Relaxed surfaces of HfZr4N6 (Cmcm)

Miller indices refer to the conventional cell with roughly a = 3.2 Å, b = 10.7 Å, c = 16.2 Å. A slab's termination, or an adsorbate's site, needn't be the most stable one. Unless it was free, the lattice is the bulk crystal's, which may come from another functional.

A (001) slab (4 Hf, 24 N and 16 Zr atoms), relaxed in RPBE:
44
Lattice="3.16 0 0 0 10.6994 0 0 0 31.2665" pbc="T T F"
N 0 2.32 7.536
Hf 1.58 3.494 8.129
N 0 5.035 8.753
N 1.58 10.327 8.942
Zr 0 0.937 9.09
Zr 1.58 6.32 9.645
N 1.58 2.501 10.077
N 0 7.773 10.253
Zr 1.58 9.296 10.702
Zr 0 3.961 10.894
N 0 10.698 11.543
N 1.58 5.366 11.663
Zr 1.58 1.455 12.227
Zr 0 6.813 12.388
N 0 2.874 12.973
N 1.58 8.295 12.975
Zr 1.58 4.28 13.767
Zr 0 9.587 13.854
N 1.58 0.473 14.213
N 0 5.823 14.365
Hf 0 1.584 15.561
N 1.58 3.135 15.617
N 0 8.485 15.65
Hf 1.58 6.934 15.706
N 1.58 0.473 16.902
N 0 5.822 17.054
Zr 1.58 4.237 17.413
Zr 0 9.63 17.499
N 0 2.946 18.292
N 1.58 8.224 18.294
Zr 1.58 1.464 18.878
Zr 0 6.804 19.039
N 0 0.016 19.604
N 1.58 5.348 19.724
Zr 1.58 9.311 20.372
Zr 0 3.946 20.565
N 1.58 2.423 21.013
N 0 7.851 21.19
Zr 0 0.97 21.621
Zr 1.58 6.287 22.177
N 0 4.977 22.325
N 1.58 10.385 22.513
Hf 0 8.844 23.138
N 1.58 7.67 23.73

A (001) slab with H added as an adsorbate (1 H, 8 Hf, 48 N and 32 Zr atoms), relaxed in RPBE with the first 68 atoms held:
89
Lattice="6.3199 0 0 0 10.6994 0 0 0 31.2665" pbc="T T F"
N 0 2.32 6.286
N 3.16 2.32 6.286
Hf 1.58 3.494 6.879
Hf 4.74 3.494 6.879
N 0 5.035 7.503
N 3.16 5.035 7.503
N 1.58 10.327 7.692
N 4.74 10.327 7.692
Zr 0 0.937 7.84
Zr 3.16 0.937 7.84
Zr 1.58 6.32 8.395
Zr 4.74 6.32 8.395
N 1.58 2.501 8.827
N 4.74 2.501 8.827
N 0 7.773 9.003
N 3.16 7.773 9.003
Zr 1.58 9.296 9.452
Zr 4.74 9.296 9.452
Zr 0 3.961 9.644
Zr 3.16 3.961 9.644
N 0 10.698 10.293
N 3.16 10.698 10.293
N 1.58 5.366 10.413
N 4.74 5.366 10.413
Zr 1.58 1.455 10.977
Zr 4.74 1.455 10.977
Zr 0 6.813 11.138
Zr 3.16 6.813 11.138
N 0 2.874 11.723
N 3.16 2.874 11.723
N 1.58 8.295 11.725
N 4.74 8.295 11.725
Zr 1.58 4.28 12.517
Zr 4.74 4.28 12.517
Zr 0 9.587 12.604
Zr 3.16 9.587 12.604
N 1.58 0.473 12.963
N 4.74 0.473 12.963
N 0 5.823 13.115
N 3.16 5.823 13.115
Hf 0 1.584 14.311
Hf 3.16 1.584 14.311
N 1.58 3.135 14.367
N 4.74 3.135 14.367
N 0 8.485 14.4
N 3.16 8.485 14.4
Hf 1.58 6.934 14.456
Hf 4.74 6.934 14.456
N 1.58 0.473 15.652
N 4.74 0.473 15.652
N 0 5.822 15.804
N 3.16 5.822 15.804
Zr 1.58 4.237 16.163
Zr 4.74 4.237 16.163
Zr 0 9.63 16.249
Zr 3.16 9.63 16.249
N 0 2.946 17.042
N 3.16 2.946 17.042
N 1.58 8.224 17.044
N 4.74 8.224 17.044
Zr 1.58 1.464 17.628
Zr 4.74 1.464 17.628
Zr 0 6.804 17.789
Zr 3.16 6.804 17.789
N 0 0.016 18.354
N 3.16 0.016 18.354
N 1.58 5.348 18.474
N 4.74 5.348 18.474
Zr 1.58 9.309 19.135
Zr 4.74 9.312 19.126
Zr 3.165 3.923 19.303
Zr 6.315 3.923 19.303
N 1.58 2.417 19.76
N 4.74 2.425 19.765
N 0.004 7.834 19.952
N 3.157 7.834 19.952
Zr 0.002 0.961 20.376
Zr 3.158 0.961 20.376
Zr 1.58 6.258 20.828
Zr 4.74 6.282 20.921
N 0.017 4.98 21.072
N 3.143 4.98 21.072
N 1.58 10.351 21.306
N 4.74 10.372 21.32
Hf 3.196 8.878 21.847
Hf 6.284 8.878 21.847
N 4.74 7.658 22.495
N 1.58 7.656 22.61
H 1.576 7.077 23.453

A (001) slab with OH added as an adsorbate (1 H, 8 Hf, 48 N, 1 O and 32 Zr atoms), relaxed in RPBE with the first 68 atoms held:
90
Lattice="6.3199 0 0 0 10.6994 0 0 0 31.2665" pbc="T T F"
N 0 2.32 6.286
N 3.16 2.32 6.286
Hf 1.58 3.494 6.879
Hf 4.74 3.494 6.879
N 0 5.035 7.503
N 3.16 5.035 7.503
N 1.58 10.327 7.692
N 4.74 10.327 7.692
Zr 0 0.937 7.84
Zr 3.16 0.937 7.84
Zr 1.58 6.32 8.395
Zr 4.74 6.32 8.395
N 1.58 2.501 8.827
N 4.74 2.501 8.827
N 0 7.773 9.003
N 3.16 7.773 9.003
Zr 1.58 9.296 9.452
Zr 4.74 9.296 9.452
Zr 0 3.961 9.644
Zr 3.16 3.961 9.644
N 0 10.698 10.293
N 3.16 10.698 10.293
N 1.58 5.366 10.413
N 4.74 5.366 10.413
Zr 1.58 1.455 10.977
Zr 4.74 1.455 10.977
Zr 0 6.813 11.138
Zr 3.16 6.813 11.138
N 0 2.874 11.723
N 3.16 2.874 11.723
N 1.58 8.295 11.725
N 4.74 8.295 11.725
Zr 1.58 4.28 12.517
Zr 4.74 4.28 12.517
Zr 0 9.587 12.604
Zr 3.16 9.587 12.604
N 1.58 0.473 12.963
N 4.74 0.473 12.963
N 0 5.823 13.115
N 3.16 5.823 13.115
Hf 0 1.584 14.311
Hf 3.16 1.584 14.311
N 1.58 3.135 14.367
N 4.74 3.135 14.367
N 0 8.485 14.4
N 3.16 8.485 14.4
Hf 1.58 6.934 14.456
Hf 4.74 6.934 14.456
N 1.58 0.473 15.652
N 4.74 0.473 15.652
N 0 5.822 15.804
N 3.16 5.822 15.804
Zr 1.58 4.237 16.163
Zr 4.74 4.237 16.163
Zr 0 9.63 16.249
Zr 3.16 9.63 16.249
N 0 2.946 17.042
N 3.16 2.946 17.042
N 1.58 8.224 17.044
N 4.74 8.224 17.044
Zr 1.58 1.464 17.628
Zr 4.74 1.464 17.628
Zr 0 6.804 17.789
Zr 3.16 6.804 17.789
N 0 0.016 18.354
N 3.16 0.016 18.354
N 1.58 5.348 18.474
N 4.74 5.348 18.474
Zr 1.55 9.288 19.141
Zr 4.77 9.288 19.141
Zr 0 3.975 19.341
Zr 3.16 3.992 19.351
N 1.591 2.433 19.778
N 4.729 2.433 19.778
N -0.001 7.844 19.785
N 3.16 7.886 19.959
Zr 0.001 0.97 20.365
Zr 3.16 0.998 20.382
Zr 1.558 6.381 20.94
Zr 4.762 6.38 20.94
N 0 5.034 21.075
N 3.16 5.078 21.069
N 1.579 10.39 21.22
N 4.742 10.389 21.218
Hf 3.159 8.89 21.901
Hf 6.317 9.08 22.425
N 1.568 7.742 22.495
N 4.752 7.74 22.495
O 6.307 10.081 24.126
H 6.26 9.845 25.06

A (001) slab with OH added as an adsorbate (1 H, 8 Hf, 48 N, 1 O and 32 Zr atoms), relaxed in RPBE with the first 68 atoms held:
90
Lattice="6.3199 0 0 0 10.6994 0 0 0 31.2665" pbc="T T F"
N 0 2.32 6.286
N 3.16 2.32 6.286
Hf 1.58 3.494 6.879
Hf 4.74 3.494 6.879
N 0 5.035 7.503
N 3.16 5.035 7.503
N 1.58 10.327 7.692
N 4.74 10.327 7.692
Zr 0 0.937 7.84
Zr 3.16 0.937 7.84
Zr 1.58 6.32 8.395
Zr 4.74 6.32 8.395
N 1.58 2.501 8.827
N 4.74 2.501 8.827
N 0 7.773 9.003
N 3.16 7.773 9.003
Zr 1.58 9.296 9.452
Zr 4.74 9.296 9.452
Zr 0 3.961 9.644
Zr 3.16 3.961 9.644
N 0 10.698 10.293
N 3.16 10.698 10.293
N 1.58 5.366 10.413
N 4.74 5.366 10.413
Zr 1.58 1.455 10.977
Zr 4.74 1.455 10.977
Zr 0 6.813 11.138
Zr 3.16 6.813 11.138
N 0 2.874 11.723
N 3.16 2.874 11.723
N 1.58 8.295 11.725
N 4.74 8.295 11.725
Zr 1.58 4.28 12.517
Zr 4.74 4.28 12.517
Zr 0 9.587 12.604
Zr 3.16 9.587 12.604
N 1.58 0.473 12.963
N 4.74 0.473 12.963
N 0 5.823 13.115
N 3.16 5.823 13.115
Hf 0 1.584 14.311
Hf 3.16 1.584 14.311
N 1.58 3.135 14.367
N 4.74 3.135 14.367
N 0 8.485 14.4
N 3.16 8.485 14.4
Hf 1.58 6.934 14.456
Hf 4.74 6.934 14.456
N 1.58 0.473 15.652
N 4.74 0.473 15.652
N 0 5.822 15.804
N 3.16 5.822 15.804
Zr 1.58 4.237 16.163
Zr 4.74 4.237 16.163
Zr 0 9.63 16.249
Zr 3.16 9.63 16.249
N 0 2.946 17.042
N 3.16 2.946 17.042
N 1.58 8.224 17.044
N 4.74 8.224 17.044
Zr 1.58 1.464 17.628
Zr 4.74 1.464 17.628
Zr 0 6.804 17.789
Zr 3.16 6.804 17.789
N 0 0.016 18.354
N 3.16 0.016 18.354
N 1.58 5.348 18.474
N 4.74 5.348 18.474
Zr 1.569 9.339 19.108
Zr 4.751 9.339 19.108
Zr 0 3.947 19.283
Zr 3.16 3.949 19.326
N 1.562 2.413 19.768
N 4.758 2.413 19.768
N 0 7.85 19.938
N 3.16 7.886 19.928
Zr 3.16 0.963 20.35
Zr 0 1.255 20.904
Zr 1.574 6.298 20.908
Zr 4.745 6.298 20.908
N 0 4.984 21.061
N 3.16 4.99 21.065
N 1.566 10.372 21.206
N 4.754 10.372 21.206
Hf 0 8.845 21.858
Hf 3.16 8.852 21.895
N 1.586 7.68 22.466
N 4.734 7.68 22.466
O 0 2.123 22.661
H 0 3.083 22.813

A (001) slab (8 Hf, 48 N and 32 Zr atoms), relaxed in RPBE with the first 68 atoms held:
88
Lattice="6.3199 0 0 0 10.6994 0 0 0 31.2665" pbc="T T F"
N 0 2.32 6.286
N 3.16 2.32 6.286
Hf 1.58 3.494 6.879
Hf 4.74 3.494 6.879
N 0 5.035 7.503
N 3.16 5.035 7.503
N 1.58 10.327 7.692
N 4.74 10.327 7.692
Zr 0 0.937 7.84
Zr 3.16 0.937 7.84
Zr 1.58 6.32 8.395
Zr 4.74 6.32 8.395
N 1.58 2.501 8.827
N 4.74 2.501 8.827
N 0 7.773 9.003
N 3.16 7.773 9.003
Zr 1.58 9.296 9.452
Zr 4.74 9.296 9.452
Zr 0 3.961 9.644
Zr 3.16 3.961 9.644
N 0 10.698 10.293
N 3.16 10.698 10.293
N 1.58 5.366 10.413
N 4.74 5.366 10.413
Zr 1.58 1.455 10.977
Zr 4.74 1.455 10.977
Zr 0 6.813 11.138
Zr 3.16 6.813 11.138
N 0 2.874 11.723
N 3.16 2.874 11.723
N 1.58 8.295 11.725
N 4.74 8.295 11.725
Zr 1.58 4.28 12.517
Zr 4.74 4.28 12.517
Zr 0 9.587 12.604
Zr 3.16 9.587 12.604
N 1.58 0.473 12.963
N 4.74 0.473 12.963
N 0 5.823 13.115
N 3.16 5.823 13.115
Hf 0 1.584 14.311
Hf 3.16 1.584 14.311
N 1.58 3.135 14.367
N 4.74 3.135 14.367
N 0 8.485 14.4
N 3.16 8.485 14.4
Hf 1.58 6.934 14.456
Hf 4.74 6.934 14.456
N 1.58 0.473 15.652
N 4.74 0.473 15.652
N 0 5.822 15.804
N 3.16 5.822 15.804
Zr 1.58 4.237 16.163
Zr 4.74 4.237 16.163
Zr 0 9.63 16.249
Zr 3.16 9.63 16.249
N 0 2.946 17.042
N 3.16 2.946 17.042
N 1.58 8.224 17.044
N 4.74 8.224 17.044
Zr 1.58 1.464 17.628
Zr 4.74 1.464 17.628
Zr 0 6.804 17.789
Zr 3.16 6.804 17.789
N 0 0.016 18.354
N 3.16 0.016 18.354
N 1.58 5.348 18.474
N 4.74 5.348 18.474
Zr 1.581 9.311 19.121
Zr 4.739 9.312 19.121
Zr 0 3.95 19.32
Zr 3.16 3.951 19.322
N 1.58 2.427 19.764
N 4.74 2.427 19.764
N 0 7.854 19.945
N 3.16 7.855 19.944
Zr 0 0.972 20.373
Zr 3.16 0.972 20.371
Zr 1.579 6.293 20.931
Zr 4.741 6.293 20.931
N 0 4.981 21.081
N 3.16 4.981 21.081
N 1.58 10.388 21.268
N 4.74 10.387 21.268
Hf 0 8.849 21.895
Hf 3.16 8.848 21.889
N 1.58 7.675 22.487
N 4.739 7.675 22.487

A (001) slab with CO added as an adsorbate (1 C, 8 Hf, 48 N, 1 O and 32 Zr atoms), relaxed in RPBE with the first 48 atoms held:
90
Lattice="6.3199 0 0 0 10.6994 0 0 0 31.2665" pbc="T T F"
N 0 2.32 6.286
N 3.16 2.32 6.286
Hf 1.58 3.494 6.879
Hf 4.74 3.494 6.879
N 0 5.035 7.503
N 3.16 5.035 7.503
N 1.58 10.327 7.692
N 4.74 10.327 7.692
Zr 0 0.937 7.84
Zr 3.16 0.937 7.84
Zr 1.58 6.32 8.395
Zr 4.74 6.32 8.395
N 1.58 2.501 8.827
N 4.74 2.501 8.827
N 0 7.773 9.003
N 3.16 7.773 9.003
Zr 1.58 9.296 9.452
Zr 4.74 9.296 9.452
Zr 0 3.961 9.644
Zr 3.16 3.961 9.644
N 0 10.698 10.293
N 3.16 10.698 10.293
N 1.58 5.366 10.413
N 4.74 5.366 10.413
Zr 1.58 1.455 10.977
Zr 4.74 1.455 10.977
Zr 0 6.813 11.138
Zr 3.16 6.813 11.138
N 0 2.874 11.723
N 3.16 2.874 11.723
N 1.58 8.295 11.725
N 4.74 8.295 11.725
Zr 1.58 4.28 12.517
Zr 4.74 4.28 12.517
Zr 0 9.587 12.604
Zr 3.16 9.587 12.604
N 1.58 0.473 12.963
N 4.74 0.473 12.963
N 0 5.823 13.115
N 3.16 5.823 13.115
Hf 0 1.584 14.311
Hf 3.16 1.584 14.311
N 1.58 3.135 14.367
N 4.74 3.135 14.367
N 0 8.485 14.4
N 3.16 8.485 14.4
Hf 1.58 6.934 14.456
Hf 4.74 6.934 14.456
N 1.556 0.482 15.658
N 4.763 0.482 15.658
N 0 5.836 15.811
N 3.16 5.836 15.82
Zr 1.577 4.248 16.147
Zr 4.743 4.248 16.147
Zr 0 9.619 16.185
Zr 3.16 9.64 16.294
N 3.16 2.961 17.047
N 0 2.993 17.1
N 1.577 8.246 17.06
N 4.743 8.246 17.06
Zr 1.579 1.469 17.639
Zr 4.741 1.469 17.639
Zr 0 6.848 17.835
Zr 3.16 6.808 17.765
N 3.16 0.044 18.333
N 0 0.04 18.391
N 1.578 5.377 18.522
N 4.742 5.377 18.522
Zr 1.569 9.354 19.13
Zr 4.751 9.354 19.13
Zr 0 3.917 19.245
Zr 3.16 3.99 19.304
N 1.633 2.417 19.694
N 4.687 2.417 19.694
N 0 7.847 19.988
N 3.16 7.884 20.002
Zr 3.16 0.977 20.334
Zr 0 1.353 20.79
Zr 1.61 6.394 20.919
Zr 4.709 6.394 20.919
N 3.16 5.049 21.089
N 1.549 10.462 21.263
N 4.771 10.462 21.263
C 0 3.607 21.541
N 0 4.912 21.45
Hf 0 8.928 21.863
Hf 3.16 8.915 21.925
O 0 2.756 22.507
N 1.586 7.733 22.486
N 4.734 7.733 22.486

A (001) slab with CO added as an adsorbate (1 C, 8 Hf, 48 N, 1 O and 32 Zr atoms), relaxed in RPBE with the first 48 atoms held:
90
Lattice="6.3199 0 0 0 10.6994 0 0 0 31.2665" pbc="T T F"
N 0 2.32 6.286
N 3.16 2.32 6.286
Hf 1.58 3.494 6.879
Hf 4.74 3.494 6.879
N 0 5.035 7.503
N 3.16 5.035 7.503
N 1.58 10.327 7.692
N 4.74 10.327 7.692
Zr 0 0.937 7.84
Zr 3.16 0.937 7.84
Zr 1.58 6.32 8.395
Zr 4.74 6.32 8.395
N 1.58 2.501 8.827
N 4.74 2.501 8.827
N 0 7.773 9.003
N 3.16 7.773 9.003
Zr 1.58 9.296 9.452
Zr 4.74 9.296 9.452
Zr 0 3.961 9.644
Zr 3.16 3.961 9.644
N 0 10.698 10.293
N 3.16 10.698 10.293
N 1.58 5.366 10.413
N 4.74 5.366 10.413
Zr 1.58 1.455 10.977
Zr 4.74 1.455 10.977
Zr 0 6.813 11.138
Zr 3.16 6.813 11.138
N 0 2.874 11.723
N 3.16 2.874 11.723
N 1.58 8.295 11.725
N 4.74 8.295 11.725
Zr 1.58 4.28 12.517
Zr 4.74 4.28 12.517
Zr 0 9.587 12.604
Zr 3.16 9.587 12.604
N 1.58 0.473 12.963
N 4.74 0.473 12.963
N 0 5.823 13.115
N 3.16 5.823 13.115
Hf 0 1.584 14.311
Hf 3.16 1.584 14.311
N 1.58 3.135 14.367
N 4.74 3.135 14.367
N 0 8.485 14.4
N 3.16 8.485 14.4
Hf 1.58 6.934 14.456
Hf 4.74 6.934 14.456
N 1.583 0.476 15.65
N 4.736 0.476 15.65
N -0.001 5.822 15.802
N 3.16 5.819 15.802
Zr 1.581 4.235 16.166
Zr 4.738 4.235 16.165
Zr 0 9.631 16.242
Zr 3.16 9.635 16.249
N -0.001 2.943 17.043
N 3.159 2.944 17.037
N 1.581 8.229 17.049
N 4.738 8.229 17.049
Zr 1.571 1.459 17.645
Zr 4.748 1.459 17.644
Zr -0.001 6.806 17.787
Zr 3.159 6.809 17.788
N 6.319 0.008 18.344
N 3.159 0.017 18.366
N 1.578 5.351 18.468
N 4.741 5.351 18.469
Zr 1.568 9.325 19.129
Zr 4.751 9.325 19.129
Zr 0 3.947 19.311
Zr 3.159 3.945 19.302
N 4.726 2.432 19.75
N 1.593 2.432 19.75
N -0.001 7.855 19.936
N 3.159 7.851 19.929
Zr 3.16 0.978 20.38
Zr 0 1.003 20.456
Zr 1.581 6.283 20.918
Zr 4.738 6.283 20.917
N 0 4.978 21.07
N 3.159 4.976 21.069
N 1.597 10.356 21.258
N 4.722 10.356 21.258
Hf -0.001 8.829 21.895
Hf 3.159 8.831 21.88
N 1.578 7.656 22.479
N 4.741 7.656 22.479
C 0.002 2.076 22.633
O 0.004 2.513 23.69

A (001) slab with CO added as an adsorbate (1 C, 8 Hf, 48 N, 1 O and 32 Zr atoms), relaxed in RPBE with the first 48 atoms held:
90
Lattice="6.3199 0 0 0 10.6994 0 0 0 31.2665" pbc="T T F"
N 0 2.32 6.286
N 3.16 2.32 6.286
Hf 1.58 3.494 6.879
Hf 4.74 3.494 6.879
N 0 5.035 7.503
N 3.16 5.035 7.503
N 1.58 10.327 7.692
N 4.74 10.327 7.692
Zr 0 0.937 7.84
Zr 3.16 0.937 7.84
Zr 1.58 6.32 8.395
Zr 4.74 6.32 8.395
N 1.58 2.501 8.827
N 4.74 2.501 8.827
N 0 7.773 9.003
N 3.16 7.773 9.003
Zr 1.58 9.296 9.452
Zr 4.74 9.296 9.452
Zr 0 3.961 9.644
Zr 3.16 3.961 9.644
N 0 10.698 10.293
N 3.16 10.698 10.293
N 1.58 5.366 10.413
N 4.74 5.366 10.413
Zr 1.58 1.455 10.977
Zr 4.74 1.455 10.977
Zr 0 6.813 11.138
Zr 3.16 6.813 11.138
N 0 2.874 11.723
N 3.16 2.874 11.723
N 1.58 8.295 11.725
N 4.74 8.295 11.725
Zr 1.58 4.28 12.517
Zr 4.74 4.28 12.517
Zr 0 9.587 12.604
Zr 3.16 9.587 12.604
N 1.58 0.473 12.963
N 4.74 0.473 12.963
N 0 5.823 13.115
N 3.16 5.823 13.115
Hf 0 1.584 14.311
Hf 3.16 1.584 14.311
N 1.58 3.135 14.367
N 4.74 3.135 14.367
N 0 8.485 14.4
N 3.16 8.485 14.4
Hf 1.58 6.934 14.456
Hf 4.74 6.934 14.456
N 1.585 0.473 15.651
N 4.736 0.473 15.651
N 0 5.816 15.796
N 3.16 5.821 15.8
Zr 1.581 4.238 16.166
Zr 4.739 4.238 16.166
Zr 3.16 9.626 16.244
Zr 0 9.629 16.261
N 0 2.94 17.039
N 3.16 2.94 17.038
N 1.582 8.224 17.044
N 4.739 8.224 17.044
Zr 1.577 1.461 17.627
Zr 4.743 1.461 17.627
Zr 0 6.801 17.786
Zr 3.16 6.81 17.79
N 0 0.012 18.35
N 3.16 0.01 18.367
N 1.58 5.342 18.466
N 4.74 5.343 18.466
Zr 1.57 9.3 19.137
Zr 4.751 9.3 19.136
Zr 0 3.948 19.318
Zr 3.16 3.953 19.316
N 1.583 2.423 19.763
N 4.738 2.423 19.763
N 0 7.838 19.903
N 3.16 7.85 19.942
Zr 0 0.967 20.366
Zr 3.16 0.977 20.373
Zr 1.573 6.304 20.921
Zr 4.747 6.304 20.92
N 0 4.984 21.074
N 3.16 4.998 21.065
N 1.583 10.389 21.26
N 4.738 10.389 21.26
Hf 3.161 8.849 21.881
Hf 0.001 8.883 21.991
N 1.589 7.668 22.49
N 4.732 7.668 22.49
C 0.017 9.706 24.272
O 0.031 9.997 25.378
